Relaxed surfaces of Cs2HgGe (Cmcm)

Miller indices refer to the conventional cell with roughly a = 11.4 Å, b = 8.6 Å, c = 6.8 Å. A slab's termination, or an adsorbate's site, needn't be the most stable one. Unless it was free, the lattice is the bulk crystal's, which may come from another functional.

A (110) slab (8 Cs, 4 Ge and 4 Hg atoms), relaxed in r2SCAN with the first 6 atoms held:
16
Lattice="6.9768 0 0 0 7.1105 0 0 0 29.5203" pbc="T T F"
Cs 5.233 6.292 12.633
Ge 1.744 1.318 12.988
Cs 1.744 4.881 14.644
Cs 5.233 2.378 14.876
Ge 5.233 5.942 16.532
Cs 1.744 0.967 16.887
Cs 5.233 0.49 8.399
Cs 1.744 5.246 9.917
Ge 5.233 3.75 10.012
Hg 0.016 2.411 11.4
Hg 3.472 2.411 11.4
Hg 3.504 4.848 18.121
Hg 6.961 4.848 18.121
Ge 1.744 3.509 19.509
Cs 5.233 2.013 19.603
Cs 1.744 6.769 21.122
